Relaxed structures from a DFT study of these cases:
- (cyclopentadienyl)tris(dimethylamido)hafnium adsorbed on a full inhibitor layer of octylphosphonic acid (bound by OctPO3H2 → PC8H18O3* + ½ H2; 5.4 per nm²) on bare W(110)
- the reaction [C8H18O3P]H* + HfCp(NMe2)3 → [C8H18O3P]Hf(C5H5)(NMe2)2* + HNMe2 (HfCp(NMe2)3 = (cyclopentadienyl)tris(dimethylamido)hafnium) at a full inhibitor layer of octylphosphonic acid (bound by OctPO3H2 → PC8H18O3* + ½ H2; 5.4 per nm²) on bare W(110)
- the reaction HfCp(NMe2)3 → C11H22HfN3* + H* (by C-H scission; HfCp(NMe2)3 = (cyclopentadienyl)tris(dimethylamido)hafnium) at a full inhibitor layer of octylphosphonic acid (bound by OctPO3H2 → PC8H18O3* + ½ H2; 5.4 per nm²) on bare W(110)
- the reaction HfCp(NMe2)3 → Hf(C5H5)(NMe2)2* + NMe2* (HfCp(NMe2)3 = (cyclopentadienyl)tris(dimethylamido)hafnium) at a full inhibitor layer of octylphosphonic acid (bound by OctPO3H2 → PC8H18O3* + ½ H2; 5.4 per nm²) on bare W(110)
- (cyclopentadienyl)tris(dimethylamido)hafnium adsorbed on a full inhibitor layer of octylphosphonic acid (bound by OctPO3H2 → PC8H18O3* + ½ H2; 5.4 per nm²), less one molecule per cell, on bare W(110)
- the reaction [C8H17O3P]H* + HfCp(NMe2)3 → [C8H17O3P]Hf(C5H5)(NMe2)2* + HNMe2 (HfCp(NMe2)3 = (cyclopentadienyl)tris(dimethylamido)hafnium) at a full inhibitor layer of octylphosphonic acid (bound by OctPO3H2 → PC8H18O3* + ½ H2; 5.4 per nm²), less one molecule per cell, on bare W(110)
- the reaction HfCp(NMe2)3 → C11H22HfN3* + H* (by C-H scission; HfCp(NMe2)3 = (cyclopentadienyl)tris(dimethylamido)hafnium) at a full inhibitor layer of octylphosphonic acid (bound by OctPO3H2 → PC8H18O3* + ½ H2; 5.4 per nm²), less one molecule per cell, on bare W(110)
- the reaction HfCp(NMe2)3 → Hf(C5H5)(NMe2)2* + NMe2* (HfCp(NMe2)3 = (cyclopentadienyl)tris(dimethylamido)hafnium) at a full inhibitor layer of octylphosphonic acid (bound by OctPO3H2 → PC8H18O3* + ½ H2; 5.4 per nm²), less one molecule per cell, on bare W(110)

They can include metastable forms and reference structures, such as a clean host or a free molecule. Learned potentials proposed many of the starting structures, and made any amorphous part.

A slab (C56H126O21P7W84), relaxed in r2SCAN+rVV10 with the first 42 atoms held:
294
Lattice="12.9382 0 0 -5.9863 11.47 0 0 0 32.5" pbc="T T F"
W 3.862 0.273 6
W 11.586 0.819 6
W 6.373 1.365 6
W 1.159 1.912 6
W 8.883 2.458 6
W 3.669 3.004 6
W -1.545 3.55 6
W 6.179 4.096 6
W 0.965 4.643 6
W 8.69 5.189 6
W 3.476 5.735 6
W -1.738 6.281 6
W 5.986 6.827 6
W 0.772 7.374 6
W 8.497 7.92 6
W 3.283 8.466 6
W -1.931 9.012 6
W 5.793 9.558 6
W 0.579 10.104 6
W -4.635 10.651 6
W 3.09 11.197 6
W 0 0 8.235
W 7.724 0.546 8.235
W 2.51 1.092 8.235
W 10.235 1.639 8.235
W 5.021 2.185 8.235
W -0.193 2.731 8.235
W 7.531 3.277 8.235
W 2.317 3.823 8.235
W 10.042 4.37 8.235
W 4.828 4.916 8.235
W -0.386 5.462 8.235
W 7.338 6.008 8.235
W 2.124 6.554 8.235
W -3.09 7.101 8.235
W 4.635 7.647 8.235
W -0.579 8.193 8.235
W 7.145 8.739 8.235
W 1.931 9.285 8.235
W -3.283 9.832 8.235
W 4.441 10.378 8.235
W -0.772 10.924 8.235
W 8.479 7.902 10.447
W 3.87 0.293 10.458
W 11.59 0.823 10.47
W 6.371 1.355 10.482
W 1.161 1.926 10.479
W 8.885 2.448 10.475
W 3.666 3.011 10.451
W -1.542 3.554 10.463
W 6.181 4.084 10.457
W 0.961 4.652 10.474
W 8.687 5.186 10.467
W 3.462 5.745 10.472
W -1.74 6.284 10.475
W 5.981 6.827 10.475
W 0.777 7.377 10.484
W 3.291 8.466 10.479
W -1.938 9.012 10.47
W 5.791 9.56 10.484
W 0.576 10.099 10.469
W -4.626 10.654 10.458
W 3.094 11.187 10.469
W 0.025 0.024 12.637
W 7.705 0.524 12.65
W 2.519 1.122 12.633
W 10.231 1.626 12.626
W 10.054 4.354 12.635
W 4.823 4.871 12.589
W -0.404 5.493 12.641
W 7.151 8.755 12.631
W 1.946 9.285 12.634
W -3.301 9.844 12.561
W 5.049 2.158 12.702
W -0.181 2.75 12.695
W 7.555 3.26 12.674
W 2.333 3.867 12.653
W 7.325 6.001 12.683
W 2.114 6.588 12.722
W -3.133 7.094 12.673
W 4.662 7.612 12.665
W -0.6 8.212 12.672
W 4.473 10.366 12.704
W -0.816 10.881 12.702
O 5.284 1.982 14.775
O 7.736 3.213 14.834
O 4.822 4.78 14.825
O 7.11 5.886 14.823
O -3.075 6.983 14.792
O -0.792 10.924 14.842
O -5.888 11.464 14.806
O 7.47 0.466 14.911
O 0.026 2.827 14.852
O 2.394 3.871 14.867
O 10.106 4.186 14.858
O -0.797 8.108 14.87
O 2.071 9.446 14.854
O 2.175 1.375 15.042
O 9.858 1.716 15
O -0.808 5.626 14.994
O 5.011 7.314 15.026
H 6.145 8.248 15.044
O 6.876 8.972 14.989
O 4.725 10.384 14.951
H 1.46 0.662 15.075
H 9.179 1.001 15.059
H 3.882 4.577 15.105
H -1.398 4.82 15.086
O 2.164 6.968 15.114
H 1.814 10.407 15.087
P 5.952 0.702 15.287
P -1.671 6.95 15.339
P 1.452 2.788 15.365
P 9.145 3.131 15.359
P 5.709 5.993 15.365
P 6.176 10.364 15.378
P 2.063 8.238 15.893
H 0.012 8.5 16.033
H 4.263 8.315 16.711
O 0.761 8.471 16.732
C 5.9 0.907 17.085
C 5.781 5.664 17.131
C -1.806 6.978 17.138
C 3.301 8.577 17.143
H -4.434 10.948 17.106
H 6.025 1.986 17.238
C 1.383 2.834 17.158
C 9.123 3.165 17.162
H 5.8 4.568 17.186
H -4.78 9.242 17.243
C 6.385 10.471 17.161
H 3.536 2.633 17.27
H 11.233 2.719 17.337
H 7.893 6.01 17.253
H 3.287 9.667 17.263
H 4.876 0.667 17.396
H 0.632 3.577 17.445
H 9.127 4.224 17.444
H 0.147 6.069 17.373
H -2.839 6.706 17.373
H -1.694 8.027 17.431
H 12.035 0 17.461
H 7.921 0.292 17.5
H 1.001 1.856 17.476
H 8.167 2.752 17.496
H 10.183 1.354 17.627
H 4.848 5.986 17.604
H 5.722 9.753 17.647
C -5.102 10.228 17.595
H 2.927 4.206 17.746
C 10.291 2.428 17.818
C 2.728 3.13 17.819
C 6.917 0.137 17.917
H -1.184 5.069 17.926
C -0.81 6.102 17.901
C 7.005 6.216 17.859
H 6.95 7.308 17.945
H 0.734 10.533 17.853
H 3.055 6.815 18.391
C 3.102 7.906 18.504
H 5.199 8.016 18.941
H 2.145 8.209 18.94
H 7.135 4.489 19.123
C -4.933 10.318 19.107
H -2.795 10.624 19.098
C 7.133 5.581 19.24
H -0.178 7.63 19.249
H 2.65 1.596 19.317
C 2.752 2.69 19.276
C 10.371 2.675 19.319
C -0.581 6.611 19.314
H -3.28 8.947 19.262
C 6.917 0.577 19.375
H 7.13 1.654 19.431
H 4.895 2.796 19.443
H 9.269 5.744 19.425
C 4.254 8.288 19.428
H -5.191 11.33 19.447
H -0.504 2.098 19.489
H 10.526 3.746 19.507
H 4.276 9.382 19.527
H 1.305 5.607 19.563
H 7.284 9.647 19.593
C -3.529 9.967 19.585
H 2.932 11.363 19.749
H 5.912 0.45 19.799
H 11.303 0.805 19.843
H 9.407 2.423 19.782
H 1.875 3.096 19.798
H 6.239 5.811 19.833
H -1.54 6.698 19.842
C 11.482 1.879 19.991
C 4.012 3.108 20.015
C 8.376 5.991 20.015
H 4.056 4.205 20.063
C 0.367 5.739 20.12
H 8.396 7.081 20.148
H -0.062 4.733 20.229
H 1.686 10.223 20.23
C 1.943 11.291 20.223
H 4.215 6.578 20.74
C 4.244 7.673 20.818
H 6.374 7.812 21.059
C -3.387 10.072 21.099
H -1.239 10.275 21.141
H 8.405 4.218 21.229
H -1.805 8.629 21.343
H 4.111 1.436 21.364
C 4.091 2.534 21.422
C 8.46 5.305 21.372
H 1.106 7.318 21.374
H 3.333 7.965 21.354
H -3.608 11.101 21.411
C 11.627 2.166 21.48
C 0.67 6.317 21.494
H 8.315 1.388 21.647
H 0.752 1.573 21.591
H 6.216 2.79 21.642
H -1.133 3.239 21.627
H -2.338 5.327 21.572
C 5.472 8.098 21.614
H -4.155 9.446 21.575
C -2.017 9.668 21.627
C 8.025 0.328 21.655
H 5.496 9.195 21.674
H 2.537 5.283 21.777
H 12.565 0.301 22.02
H 10.68 1.946 21.989
H 3.176 2.792 21.973
H 7.578 5.572 21.968
H -0.271 6.466 22.037
H 4.009 11.021 22.013
H 7.031 0.296 22.119
C -0.184 1.378 22.133
C 5.301 3.022 22.202
C 9.722 5.639 22.154
H 5.265 4.118 22.273
C 1.604 5.453 22.329
H -3.129 6.728 22.27
H 1.154 4.46 22.466
H 2.718 9.957 22.539
C 3.026 11.011 22.504
H 5.519 6.426 22.97
C 5.55 7.523 23.019
C -1.9 9.817 23.139
H 7.689 7.604 23.219
H 0.266 9.925 23.211
H 9.677 3.892 23.4
H -2.083 10.863 23.41
H 5.483 1.339 23.527
C 9.769 4.977 23.525
H 2.377 7.046 23.541
H -0.377 8.31 23.481
C 0.016 1.705 23.607
C 5.401 2.43 23.602
H 4.665 7.825 23.591
H -2.701 9.239 23.618
H 2.104 1.14 23.712
H 0.204 2.78 23.713
C 1.928 6.056 23.69
C -0.55 9.37 23.682
H -1.016 4.94 23.75
C 6.806 7.958 23.765
H 6.866 9.053 23.753
C 9.158 0.07 23.924
H 9.487 1.116 23.886
H 7.523 2.776 23.862
H 3.804 5.014 23.985
H 4.47 2.628 24.145
H 8.894 5.291 24.105
C 1.164 0.924 24.228
H 12.025 1.508 24.154
H 0.997 6.227 24.241
H -4.992 11.316 24.153
C -1.895 5.295 24.294
H 5.129 10.677 24.269
H 8.175 0.082 24.409
C 6.584 2.986 24.38
H -1.782 6.374 24.435
H 6.503 4.072 24.481
C 2.862 5.182 24.513
H 2.413 4.202 24.703
H -0.476 9.522 24.761
C 4.15 10.722 24.755
H 3.796 9.695 24.875
H 6.792 6.366 25.236
C 6.848 7.457 25.201
H 1.299 1.168 25.284
H -1.888 4.825 25.279
H 6.653 2.56 25.383
H 3.099 5.634 25.478
H 7.765 7.761 25.709
H 6.002 7.846 25.773
H 4.292 11.145 25.751
